Relaxed structures from a DFT study of these cases:
- the reaction O-H* + Ru(EtCp)2 → O-Ru(EtCp)* + EtCpH (Ru(EtCp)2 = bis(ethylcyclopentadienyl)ruthenium) at a full inhibitor layer of acetylacetone (enol) (bound by Hacac + OH* → C5H7O2* + H2O; 3.1 per nm²), less one molecule per cell, on amorphous Ta2O5 with 4.7 OH per nm²
- bis(ethylcyclopentadienyl)ruthenium adsorbed on a full inhibitor layer of acetylacetone (enol) (bound by Hacac + OH* → C5H7O2* + H2O; 3.1 per nm²), less one molecule per cell, on amorphous Ta2O5 with 4.7 OH per nm²
- the reaction [C5H7O2]* + Ru(EtCp)2 → EtCp* + [C5H7O2]Ru(EtCp)* (Ru(EtCp)2 = bis(ethylcyclopentadienyl)ruthenium) at a full inhibitor layer of acetylacetone (enol) (bound by Hacac + OH* → C5H7O2* + H2O; 3.1 per nm²), less one molecule per cell, on amorphous Ta2O5 with 4.7 OH per nm²
- the reaction O-H* + Ru(EtCp)2 → O-Ru(EtCp)* + EtCpH (Ru(EtCp)2 = bis(ethylcyclopentadienyl)ruthenium) at a full inhibitor layer of acetylacetone (enol) (bound by Hacac + OH* → C5H7O2* + H2O; 3.1 per nm²) on amorphous Ta2O5 with 4.7 OH per nm²
- the reaction [C5H7O2]* + Ru(EtCp)2 → EtCp* + [C5H7O2]Ru(EtCp)* (Ru(EtCp)2 = bis(ethylcyclopentadienyl)ruthenium) at a full inhibitor layer of acetylacetone (enol) (bound by Hacac + OH* → C5H7O2* + H2O; 3.1 per nm²) on amorphous Ta2O5 with 4.7 OH per nm²
- bis(ethylcyclopentadienyl)ruthenium adsorbed on a full inhibitor layer of acetylacetone (enol) (bound by Hacac + OH* → C5H7O2* + H2O; 3.1 per nm²) on amorphous Ta2O5 with 4.7 OH per nm²

They can include metastable forms and reference structures, such as a clean host or a free molecule. Learned potentials proposed many of the starting structures, and made any amorphous part.

A slab (C20H36O70Ta24), relaxed in r2SCAN+rVV10 with the first 49 atoms held:
150
Lattice="11.1278 0 0 -0.443 11.4116 0 0 0 30" pbc="T T F"
H 3.724 9.519 6
H 2.882 7.387 6.176
O 2.842 9.295 6.318
O 2.924 6.495 6.567
H 0.595 9.244 6.573
H 1.854 0.684 7.546
O 0.745 9.534 7.479
H 6.773 5.905 7.679
O 9.882 7.999 7.74
O 7.698 6.181 7.752
O 4.599 10.291 7.785
O 2.536 0.328 8.125
O 4.84 5.154 8.054
Ta 2.679 9.712 8.248
Ta 3.183 6.081 8.387
O 7.596 0.341 8.471
O 9.711 10.951 8.577
H 5.228 4.593 8.747
O 1.61 5.16 8.701
O 10.525 2.332 8.774
O 10.202 5.142 8.752
Ta 9.133 6.652 8.841
O 3.209 7.957 8.753
Ta 5.841 0.005 9.033
O 1.934 2.64 8.963
Ta 10.502 9.309 9.037
O 4.866 1.625 9.154
Ta 9.224 1.087 9.33
Ta 0.371 3.85 9.551
O 7.918 2.576 9.663
O 1.227 9.525 9.707
Ta 3.028 1.444 9.814
O 8.508 8.423 9.819
O 3.427 10.754 9.916
O -0.254 7.551 10.129
O 3.652 5.793 10.381
O 8.093 5.995 10.474
O 5.946 4.169 10.618
O 5.814 10.594 10.649
Ta 7.89 4.029 10.814
O 9.86 3.814 10.904
O 9.649 0.663 11.041
O 5.704 8.032 10.97
O 10.435 9.963 11.014
O 1.763 1.004 11.234
O 3.557 2.826 11.165
O 1.224 3.877 11.188
Ta 7.494 7.897 11.373
O 2.809 8.551 11.393
Ta 4.34 4.615 11.55
Ta 0.815 8.447 11.563
Ta 4.322 9.602 11.641
Ta 0.237 0.009 12.207
O -0.063 2.027 12.54
O 7.744 9.411 12.464
O 7.985 3.512 12.567
O 1.379 6.797 12.564
Ta 1.954 2.704 12.7
O 1.006 9.984 12.7
O 3.725 11.099 12.674
O 10.326 8.046 12.795
O 5.383 5.54 12.87
Ta 10.018 3.577 12.984
O 2.942 4.594 12.975
O 9.93 5.428 12.994
O 7.718 6.848 13.038
O 4.803 8.837 13.353
O 3.622 2.258 13.584
O 1.61 0.869 13.701
O 9.754 11.052 13.692
O 0.761 3.934 13.779
Ta 1.783 5.796 14.069
Ta 9.676 6.966 14.141
Ta 8.234 10.128 14.16
O 6.864 11.398 14.242
Ta 3.424 0.479 14.303
Ta 6.538 5.869 14.322
O 9.312 3.125 14.705
O 2.992 7.075 14.79
O 0.173 6.48 15.01
O 8.739 8.473 14.985
O 3.08 10.036 15.018
O 6.413 4.113 15.061
Ta 4.221 8.542 15.142
O 8.352 5.687 15.223
O 5.039 0.826 15.424
O 5.619 7.006 15.391
O 2.412 4.42 15.672
O 5.907 9.58 15.802
H 0.169 0.228 15.935
O 2.548 1.331 16.011
Ta 8.053 3.747 15.978
Ta 6.675 0.325 16.086
O 8.277 10.866 16.178
H 10.292 1.517 16.533
O 7.517 2.008 16.482
H 1.239 7.939 16.548
H 6.404 9.132 16.533
H 1.287 9.675 16.702
C 10.725 0.553 16.81
C 2.938 4.293 16.817
C 2.967 1.743 17.146
O 3.743 8.552 17.138
C 9.213 10.983 17.124
O 9.61 4.132 17.224
H 4.347 5.833 17.187
H 2.68 6.348 17.273
C 1.365 8.744 17.274
C 3.156 3.078 17.504
C 3.351 5.539 17.533
H 0.277 0.686 17.647
O 7.063 4.613 17.624
H 0.53 5.762 17.629
H 3.388 11.304 17.714
C 2.716 8.704 17.919
O 7.408 8.71 17.905
O 5.856 11.266 17.859
H 0.559 8.712 18.005
C 3.232 0.681 18.167
C 9.817 4.959 18.195
C 9.164 10.284 18.283
H 5.588 10.479 18.392
H 2.282 0.225 18.463
H 3.558 3.21 18.501
C 0.12 5.227 18.491
H 0.671 4.286 18.563
C 7.442 5.309 18.622
H 3.382 5.413 18.613
C 8.205 9.265 18.66
C 8.792 5.558 18.905
H 6.015 6.802 19.034
H 9.915 10.533 19.024
H 3.741 1.052 19.054
C 2.827 8.816 19.288
H 0.26 5.825 19.389
H 5.528 5.165 19.516
C 6.362 5.864 19.485
O 5.129 9.333 19.566
H 9.038 6.198 19.738
H 1.901 8.785 19.848
C 4.033 8.996 20.038
C 8.252 8.896 20.126
H 7.489 8.163 20.359
H 9.246 8.527 20.395
H 6.717 6.078 20.492
H 8.072 9.794 20.723
C 3.95 8.746 21.53
H 4.193 7.696 21.719
H 2.952 8.928 21.93
H 4.684 9.36 22.05

A slab (C34H54O70RuTa24), relaxed in r2SCAN+rVV10 with the first 49 atoms held:
183
Lattice="11.1278 0 0 -0.443 11.4116 0 0 0 32.5" pbc="T T F"
H 3.724 9.519 6
H 2.882 7.387 6.176
O 2.842 9.295 6.318
O 2.924 6.495 6.567
H 0.595 9.244 6.573
H 1.854 0.684 7.546
O 0.745 9.534 7.479
H 6.773 5.905 7.679
O 9.882 7.999 7.74
O 7.698 6.181 7.752
O 4.599 10.291 7.785
O 2.536 0.328 8.125
O 4.84 5.154 8.054
Ta 2.679 9.712 8.248
Ta 3.183 6.081 8.387
O 7.596 0.341 8.471
O 9.711 10.951 8.577
H 5.228 4.593 8.747
O 1.61 5.16 8.701
O 10.525 2.332 8.774
O 10.202 5.142 8.752
Ta 9.133 6.652 8.841
O 3.209 7.957 8.753
Ta 5.841 0.005 9.033
O 1.934 2.64 8.963
Ta 10.502 9.309 9.037
O 4.866 1.625 9.154
Ta 9.224 1.087 9.33
Ta 0.371 3.85 9.551
O 7.918 2.576 9.663
O 1.227 9.525 9.707
Ta 3.028 1.444 9.814
O 8.508 8.423 9.819
O 3.427 10.754 9.916
O -0.254 7.551 10.129
O 3.652 5.793 10.381
O 8.093 5.995 10.474
O 5.946 4.169 10.618
O 5.814 10.594 10.649
Ta 7.89 4.029 10.814
O 9.86 3.814 10.904
O 9.649 0.663 11.041
O 5.704 8.032 10.97
O 10.435 9.963 11.014
O 1.763 1.004 11.234
O 3.557 2.826 11.165
O 1.224 3.877 11.188
Ta 7.494 7.897 11.373
O 2.809 8.551 11.393
Ta 4.344 4.621 11.552
Ta 0.813 8.447 11.56
Ta 4.327 9.602 11.659
Ta 0.232 0.005 12.224
O 7.759 9.418 12.45
O -0.048 2.023 12.534
O 1.357 6.781 12.541
O 7.983 3.506 12.56
Ta 1.972 2.686 12.69
O 0.986 9.969 12.723
O 3.755 11.106 12.683
O 10.318 8.052 12.807
O 5.374 5.567 12.869
Ta 10.032 3.574 12.963
O 2.945 4.582 12.972
O 9.928 5.429 12.98
O 7.717 6.849 13.032
O 4.8 8.827 13.387
O 3.656 2.27 13.602
O 1.65 0.859 13.666
O 9.715 11.126 13.703
O 0.763 3.92 13.765
Ta 1.763 5.778 14.045
Ta 9.669 6.952 14.135
Ta 8.222 10.118 14.157
Ta 3.471 0.503 14.327
Ta 6.527 5.901 14.323
O 6.722 11.148 14.388
O 9.301 3.113 14.664
O 2.992 7.043 14.727
O 0.159 6.449 14.999
O 8.699 8.466 14.986
O 3.09 10.044 14.993
O 6.367 4.145 15.057
O 8.343 5.677 15.201
Ta 4.166 8.524 15.161
O 5.647 7.073 15.395
O 4.979 0.769 15.61
H 1.12 8.615 15.597
O 2.389 4.408 15.672
H 0.146 0.334 15.925
O 2.428 1.286 15.948
Ta 8.023 3.716 15.925
O 5.6 9.564 16.23
Ta 6.611 0.237 16.333
H 10.087 1.538 16.314
O 8.209 10.828 16.262
O 7.478 1.989 16.385
C 1.009 8.965 16.62
H 1.12 10.051 16.582
C 10.612 0.679 16.726
C 3.012 4.208 16.75
H 6.227 9.068 16.8
H 4.841 5.19 17.025
H 0.014 8.72 16.983
C 2.768 1.683 17.115
O 9.643 3.983 17.15
H 3.455 6.275 17.081
O 3.288 8.345 17.065
C 9.213 11.022 17.11
C 3.806 5.296 17.368
C 3.018 2.99 17.483
C 2.071 8.384 17.509
H 0.098 0.992 17.568
O 7.147 4.637 17.595
H 3.166 11.261 17.744
H 0.75 5.402 17.82
O 6.454 0.111 18.145
C 2.931 0.612 18.137
C 9.92 4.724 18.162
O 7.541 8.732 18.155
C 9.367 10.279 18.236
H 1.968 0.124 18.32
H 3.38 3.105 18.496
H 0.664 3.774 18.462
C 0.226 4.77 18.544
H 3.821 5.223 18.452
C 7.587 5.298 18.597
H 7.883 1.895 18.654
H 4.881 9.081 18.75
C 8.547 9.188 18.698
C 1.69 7.956 18.771
H 10.238 10.509 18.84
H 5.384 2.681 18.916
C 8.953 5.42 18.873
H 6.029 6.684 18.981
H 0.636 8.089 18.976
H 3.334 0.991 19.07
H 0.379 5.186 19.537
C 6.554 5.875 19.495
C 7.527 2.265 19.613
C 6.023 2.315 19.707
H 5.802 5.118 19.72
H 9.262 5.972 19.745
H 7.984 3.252 19.79
O 3.644 7.035 19.789
C 2.455 7.359 19.828
H 10.049 8.163 19.832
C 4.818 9.46 19.756
H 2.787 10.344 19.783
C 9.061 8.595 20
Ru 6.019 0.079 20.269
H 9.613 0.354 20.266
C 3.725 10.186 20.28
H 6.974 6.256 20.423
H 8.4 7.821 20.374
H 6.762 8.836 20.653
C 5.835 9.367 20.748
C 7.801 1.328 20.76
H 9.183 9.379 20.75
C 5.631 2.095 21.031
C 9.194 0.908 21.109
C 1.714 7.147 21.144
H 0.628 7.201 21.06
H 2.606 1.246 21.223
H 9.81 1.816 21.197
H 4.662 2.298 21.466
H 1.304 11.146 21.488
H 2.009 6.189 21.574
C 4.063 10.602 21.603
C 6.745 1.485 21.703
H 2.043 7.929 21.837
C 5.373 10.08 21.888
C 2.359 0.496 21.976
C 9.315 0.097 22.392
H 8.227 10.627 22.358
H 9.897 11.168 22.547
C 3.169 11.292 22.587
H 1.749 0.974 22.744
H 6.764 1.205 22.745
H 5.899 10.189 22.826
H 4.184 0.639 23.133
H 9.029 0.684 23.268
H 2.875 10.553 23.342

A slab (C27H44O70RuTa24), relaxed in r2SCAN+rVV10 with the first 49 atoms held:
166
Lattice="11.1278 0 0 -0.443 11.4116 0 0 0 32.5" pbc="T T F"
H 3.724 9.519 6
H 2.882 7.387 6.176
O 2.842 9.295 6.318
O 2.924 6.495 6.567
H 0.595 9.244 6.573
H 1.854 0.684 7.546
O 0.745 9.534 7.479
H 6.773 5.905 7.679
O 9.882 7.999 7.74
O 7.698 6.181 7.752
O 4.599 10.291 7.785
O 2.536 0.328 8.125
O 4.84 5.154 8.054
Ta 2.679 9.712 8.248
Ta 3.183 6.081 8.387
O 7.596 0.341 8.471
O 9.711 10.951 8.577
H 5.228 4.593 8.747
O 1.61 5.16 8.701
O 10.525 2.332 8.774
O 10.202 5.142 8.752
Ta 9.133 6.652 8.841
O 3.209 7.957 8.753
Ta 5.841 0.005 9.033
O 1.934 2.64 8.963
Ta 10.502 9.309 9.037
O 4.866 1.625 9.154
Ta 9.224 1.087 9.33
Ta 0.371 3.85 9.551
O 7.918 2.576 9.663
O 1.227 9.525 9.707
Ta 3.028 1.444 9.814
O 8.508 8.423 9.819
O 3.427 10.754 9.916
O -0.254 7.551 10.129
O 3.652 5.793 10.381
O 8.093 5.995 10.474
O 5.946 4.169 10.618
O 5.814 10.594 10.649
Ta 7.89 4.029 10.814
O 9.86 3.814 10.904
O 9.649 0.663 11.041
O 5.704 8.032 10.97
O 10.435 9.963 11.014
O 1.763 1.004 11.234
O 3.557 2.826 11.165
O 1.224 3.877 11.188
Ta 7.494 7.897 11.373
O 2.809 8.551 11.393
Ta 4.342 4.617 11.551
Ta 0.812 8.453 11.563
Ta 4.324 9.602 11.645
Ta 0.235 0.015 12.211
O -0.062 2.031 12.532
O 7.774 9.409 12.451
O 7.988 3.5 12.563
O 1.369 6.79 12.557
Ta 1.962 2.691 12.698
O 1.001 9.986 12.702
O 3.739 11.09 12.68
O 10.327 8.06 12.81
O 5.374 5.558 12.87
Ta 10.023 3.583 12.972
O 2.944 4.584 12.978
O 9.924 5.436 12.974
O 7.712 6.851 13.04
O 4.796 8.827 13.375
O 3.628 2.248 13.587
O 1.614 0.875 13.692
O 9.746 11.099 13.696
O 0.758 3.929 13.773
Ta 1.762 5.776 14.049
Ta 9.666 6.96 14.135
Ta 8.252 10.117 14.156
Ta 3.439 0.475 14.318
Ta 6.518 5.892 14.331
O 6.802 11.24 14.284
O 9.321 3.161 14.701
O 2.969 7.027 14.798
O 0.154 6.451 15.003
O 8.721 8.463 15.003
O 2.999 10.004 14.988
O 6.391 4.137 15.06
Ta 4.153 8.531 15.135
O 8.344 5.698 15.225
O 5.597 7.026 15.402
O 4.995 0.785 15.48
O 2.405 4.332 15.67
H 0.261 0.145 15.861
O 2.514 1.274 16.007
Ta 8.04 3.755 15.961
O 5.69 9.596 16.013
Ta 6.646 0.289 16.178
H 10.305 1.472 16.164
O 8.259 10.858 16.215
O 7.498 2.03 16.404
C 10.752 0.592 16.63
H 1.04 7.703 16.596
H 1.12 9.442 16.599
C 2.888 4.206 16.829
H 6.01 9.206 16.848
O 3.554 8.455 17.116
C 9.258 11.051 17.076
C 2.911 1.661 17.159
H 4.215 5.824 17.191
O 9.593 3.968 17.288
H 2.521 6.223 17.349
C 1.182 8.564 17.252
H 0.258 0.898 17.459
C 3.095 2.989 17.529
O 7.073 4.694 17.605
C 3.255 5.455 17.566
H 3.515 11.336 17.815
O 6.432 0.002 17.949
C 2.533 8.556 17.886
H 0.38 8.608 17.986
C 3.151 0.575 18.163
H 1.811 11.366 18.237
H 0.615 5.233 18.323
C 9.348 10.409 18.269
C 9.782 4.492 18.445
O 7.311 9.122 18.379
H 3.452 3.123 18.542
H 3.328 5.306 18.642
H 0.538 3.532 18.717
C 7.454 5.187 18.714
C 8.46 9.424 18.834
C 0.067 4.496 18.919
H 10.232 10.634 18.856
H 6.36 6.961 19.049
H 3.414 0.956 19.148
H 5.713 2.098 19.132
C 8.766 5.066 19.194
H 9.453 7.617 19.242
C 2.665 8.644 19.266
O 4.885 9.373 19.333
H 5.461 5.48 19.39
C 6.435 5.955 19.486
H 8.817 1.46 19.77
C 9.084 8.468 19.824
Ru 6.569 10.648 19.778
H 1.768 8.529 19.863
C 3.859 8.989 19.943
H 0.152 4.758 19.972
H 6.69 3.157 20.118
C 6.01 2.302 20.167
H 9.005 5.482 20.162
C 8.182 0.881 20.426
H 9.932 8.896 20.359
H 6.711 6.059 20.536
H 8.338 8.102 20.529
H 4.301 3.553 20.629
C 6.794 1.145 20.703
H 4.066 1.861 21.05
C 4.802 2.667 21.022
H 9.103 10.695 21.183
C 8.117 11.134 21.176
C 3.84 8.932 21.452
C 6.344 0.118 21.59
H 3.275 8.065 21.797
H 4.86 8.894 21.83
H 3.35 9.821 21.86
C 6.994 10.647 21.905
H 5.336 0.027 21.963
H 5.1 2.879 22.052
H 6.988 9.827 22.607

A slab (C34H54O70RuTa24), relaxed in r2SCAN+rVV10 with the first 49 atoms held:
183
Lattice="11.1278 0 0 -0.443 11.4116 0 0 0 32.5" pbc="T T F"
H 3.724 9.519 6
H 2.882 7.387 6.176
O 2.842 9.295 6.318
O 2.924 6.495 6.567
H 0.595 9.244 6.573
H 1.854 0.684 7.546
O 0.745 9.534 7.479
H 6.773 5.905 7.679
O 9.882 7.999 7.74
O 7.698 6.181 7.752
O 4.599 10.291 7.785
O 2.536 0.328 8.125
O 4.84 5.154 8.054
Ta 2.679 9.712 8.248
Ta 3.183 6.081 8.387
O 7.596 0.341 8.471
O 9.711 10.951 8.577
H 5.228 4.593 8.747
O 1.61 5.16 8.701
O 10.525 2.332 8.774
O 10.202 5.142 8.752
Ta 9.133 6.652 8.841
O 3.209 7.957 8.753
Ta 5.841 0.005 9.033
O 1.934 2.64 8.963
Ta 10.502 9.309 9.037
O 4.866 1.625 9.154
Ta 9.224 1.087 9.33
Ta 0.371 3.85 9.551
O 7.918 2.576 9.663
O 1.227 9.525 9.707
Ta 3.028 1.444 9.814
O 8.508 8.423 9.819
O 3.427 10.754 9.916
O -0.254 7.551 10.129
O 3.652 5.793 10.381
O 8.093 5.995 10.474
O 5.946 4.169 10.618
O 5.814 10.594 10.649
Ta 7.89 4.029 10.814
O 9.86 3.814 10.904
O 9.649 0.663 11.041
O 5.704 8.032 10.97
O 10.435 9.963 11.014
O 1.763 1.004 11.234
O 3.557 2.826 11.165
O 1.224 3.877 11.188
Ta 7.494 7.897 11.373
O 2.809 8.551 11.393
Ta 4.342 4.599 11.546
Ta 0.805 8.46 11.561
Ta 4.309 9.628 11.635
Ta 0.234 0.028 12.195
O 7.816 9.417 12.441
O 1.339 6.786 12.517
O 11.023 2.046 12.552
O 7.978 3.51 12.584
O 3.716 11.148 12.641
Ta 1.926 2.72 12.695
O 0.996 10.001 12.696
O 10.306 8.09 12.814
O 2.929 4.604 12.944
O 5.411 5.391 12.942
O 9.953 5.441 12.928
Ta 9.979 3.58 13.049
O 7.699 6.849 13.034
O 4.802 8.929 13.373
O 3.591 2.294 13.586
O 1.585 0.894 13.684
O 9.752 11.11 13.694
O 0.765 3.936 13.789
Ta 1.779 5.791 14.012
Ta 9.693 6.914 14.114
Ta 8.333 10.031 14.146
Ta 3.403 0.503 14.282
O 6.756 10.979 14.349
Ta 6.531 5.87 14.377
O 2.999 7.055 14.675
O 9.361 3.309 14.805
O 2.932 10.045 14.924
O 0.181 6.462 14.988
O 8.774 8.446 15.035
Ta 4.111 8.589 15.108
O 8.376 5.737 15.196
O 5.632 7.164 15.268
O 4.97 0.831 15.436
H 10.182 1.418 15.546
O 6.391 4.314 15.473
O 2.494 4.422 15.652
H 0.306 0.229 15.782
O 7.478 2.008 15.937
Ta 6.637 0.334 16.044
O 2.506 1.291 16
Ta 8.119 3.834 16.218
O 5.411 9.697 16.24
C 10.694 0.836 16.308
O 8.32 10.842 16.343
H 1.096 9.778 16.478
H 0.695 8.081 16.55
C 3.134 4.235 16.72
H 3.934 6.212 16.701
H 7.339 8.037 16.681
H 0.104 1.51 16.971
O 3.292 8.356 16.976
C 2.89 1.711 17.145
O 9.961 4.458 17.075
C 9.285 11.396 17.051
H 1.183 6.019 17.164
C 1.001 8.929 17.164
H 5.243 9.516 17.198
C 3.873 5.364 17.363
C 3.176 3.028 17.467
H 4.876 5.05 17.656
O 7.462 5.361 17.722
C 10.326 5.525 17.664
C 7.265 7.723 17.725
C 8.087 6.511 17.819
C 2.345 8.712 17.775
O 6.535 0.198 17.916
H 5.756 2.71 17.942
C 9.465 6.593 17.938
H 6.219 7.529 17.935
H 0.242 9.164 17.909
H 3.427 11.394 17.884
H 8.393 1.875 18.038
C 0.639 5.633 18.027
C 3.067 0.658 18.192
H 1.042 4.645 18.247
H 9.897 7.548 18.204
H 2.156 0.06 18.254
C 8.015 2.881 18.276
H 3.342 5.67 18.27
H 7.632 8.555 18.316
C 9.53 11.234 18.405
H 3.596 3.161 18.459
H 6.58 11.011 18.542
C 6.571 2.804 18.647
H 10.914 0.27 18.706
H 0.799 6.317 18.861
H 10.62 3.005 19.016
O 4.923 9.24 18.968
C 2.579 8.948 19.116
H 3.311 1.062 19.174
H 4.824 6.846 19.423
O 7.654 10.257 19.523
C 8.855 10.568 19.473
C 8.613 3.227 19.615
C 3.884 9.197 19.645
H 1.723 9.139 19.753
C 10.078 3.417 19.872
H 10.319 4.484 19.881
Ru 6.85 4.76 19.929
C 6.42 2.627 20.023
C 5.425 6.411 20.202
H 7.248 7.712 20.197
H 5.518 2.336 20.544
C 7.701 2.865 20.622
C 6.724 6.866 20.614
H 9.863 9.114 20.65
C 9.708 10.198 20.673
H 10.685 10.68 20.677
H 4.158 4.741 20.964
C 5.076 5.308 21.019
C 3.989 9.462 21.133
H 10.34 1.719 21.198
C 10.585 2.783 21.163
H 0.542 2.885 21.235
H 4.974 9.869 21.357
H 3.208 10.146 21.472
H 9.169 10.426 21.594
H 7.923 2.767 21.675
C 7.198 6.045 21.666
H 9.258 6.524 21.701
H 3.859 8.523 21.68
C 6.17 5.065 21.918
H 10.152 3.256 22.047
C 8.479 6.226 22.41
H 6.213 4.293 22.672
H 8.793 5.27 22.839
H 8.051 8.239 23.09
C 8.35 7.279 23.513
H 9.298 7.415 24.035
H 7.596 6.987 24.246

A slab (C20H36O70Ta24), relaxed in r2SCAN+rVV10 with the first 49 atoms held:
150
Lattice="11.1278 0 0 -0.443 11.4116 0 0 0 30" pbc="T T F"
H 3.724 9.519 6
H 2.882 7.387 6.176
O 2.842 9.295 6.318
O 2.924 6.495 6.567
H 0.595 9.244 6.573
H 1.854 0.684 7.546
O 0.745 9.534 7.479
H 6.773 5.905 7.679
O 9.882 7.999 7.74
O 7.698 6.181 7.752
O 4.599 10.291 7.785
O 2.536 0.328 8.125
O 4.84 5.154 8.054
Ta 2.679 9.712 8.248
Ta 3.183 6.081 8.387
O 7.596 0.341 8.471
O 9.711 10.951 8.577
H 5.228 4.593 8.747
O 1.61 5.16 8.701
O 10.525 2.332 8.774
O 10.202 5.142 8.752
Ta 9.133 6.652 8.841
O 3.209 7.957 8.753
Ta 5.841 0.005 9.033
O 1.934 2.64 8.963
Ta 10.502 9.309 9.037
O 4.866 1.625 9.154
Ta 9.224 1.087 9.33
Ta 0.371 3.85 9.551
O 7.918 2.576 9.663
O 1.227 9.525 9.707
Ta 3.028 1.444 9.814
O 8.508 8.423 9.819
O 3.427 10.754 9.916
O -0.254 7.551 10.129
O 3.652 5.793 10.381
O 8.093 5.995 10.474
O 5.946 4.169 10.618
O 5.814 10.594 10.649
Ta 7.89 4.029 10.814
O 9.86 3.814 10.904
O 9.649 0.663 11.041
O 5.704 8.032 10.97
O 10.435 9.963 11.014
O 1.763 1.004 11.234
O 3.557 2.826 11.165
O 1.224 3.877 11.188
Ta 7.494 7.897 11.373
O 2.809 8.551 11.393
Ta 4.34 4.615 11.55
Ta 0.815 8.447 11.563
Ta 4.323 9.601 11.643
Ta 0.238 0.01 12.206
O -0.063 2.028 12.54
O 7.747 9.412 12.462
O 7.986 3.511 12.567
O 1.378 6.798 12.564
Ta 1.954 2.705 12.701
O 1.006 9.985 12.701
O 3.726 11.1 12.674
O 10.327 8.048 12.797
O 5.382 5.54 12.871
Ta 10.019 3.578 12.984
O 2.942 4.595 12.975
O 9.929 5.429 12.992
O 7.718 6.849 13.038
O 4.8 8.837 13.356
O 3.621 2.261 13.585
O 1.611 0.871 13.7
O 9.756 11.055 13.694
O 0.761 3.935 13.779
Ta 1.783 5.797 14.069
Ta 9.677 6.966 14.14
Ta 8.237 10.128 14.158
O 6.861 11.391 14.242
Ta 3.424 0.48 14.302
Ta 6.537 5.87 14.323
O 9.312 3.128 14.705
O 2.99 7.075 14.792
O 0.172 6.478 15.01
O 8.738 8.473 14.984
O 3.08 10.039 15.019
O 6.412 4.115 15.063
Ta 4.219 8.542 15.147
O 8.352 5.689 15.223
O 5.039 0.829 15.423
O 5.618 7.008 15.392
O 2.412 4.418 15.672
O 5.898 9.583 15.813
H 0.187 0.204 15.95
O 2.546 1.33 16.009
Ta 8.054 3.749 15.979
Ta 6.674 0.326 16.085
O 8.276 10.865 16.177
H 10.299 1.507 16.49
O 7.519 2.008 16.48
H 6.398 9.135 16.542
H 1.221 7.909 16.575
H 1.285 9.648 16.676
C 10.726 0.552 16.803
C 2.94 4.29 16.816
C 2.968 1.741 17.144
O 3.732 8.548 17.138
C 9.211 10.987 17.123
O 9.61 4.132 17.225
H 4.362 5.814 17.201
H 2.7 6.35 17.257
C 1.355 8.735 17.277
C 3.16 3.075 17.503
C 3.357 5.535 17.532
H 0.264 0.708 17.648
O 7.066 4.615 17.624
H 0.541 5.742 17.624
H 3.364 11.287 17.702
C 2.706 8.702 17.921
O 7.406 8.718 17.91
O 5.857 11.276 17.862
H 0.548 8.732 18.008
C 3.234 0.677 18.164
C 9.819 4.962 18.194
C 9.16 10.295 18.287
H 5.588 10.488 18.391
H 2.281 0.242 18.482
H 3.564 3.206 18.498
C 0.122 5.224 18.491
H 0.666 4.28 18.581
C 7.444 5.315 18.62
H 3.37 5.413 18.613
C 8.202 9.275 18.664
C 8.794 5.564 18.901
H 3.769 1.042 19.038
H 6.022 6.812 19.033
H 9.908 10.549 19.028
C 2.819 8.823 19.288
H 0.263 5.834 19.381
H 5.528 5.176 19.509
C 6.365 5.871 19.482
O 5.122 9.338 19.57
H 9.042 6.207 19.732
H 1.893 8.796 19.851
C 4.023 9.014 20.04
C 8.249 8.908 20.131
H 7.496 8.164 20.362
H 9.247 8.554 20.405
H 6.718 6.082 20.49
H 8.054 9.804 20.726
C 3.901 8.837 21.541
H 3.522 7.841 21.785
H 3.186 9.557 21.948
H 4.87 8.99 22.011
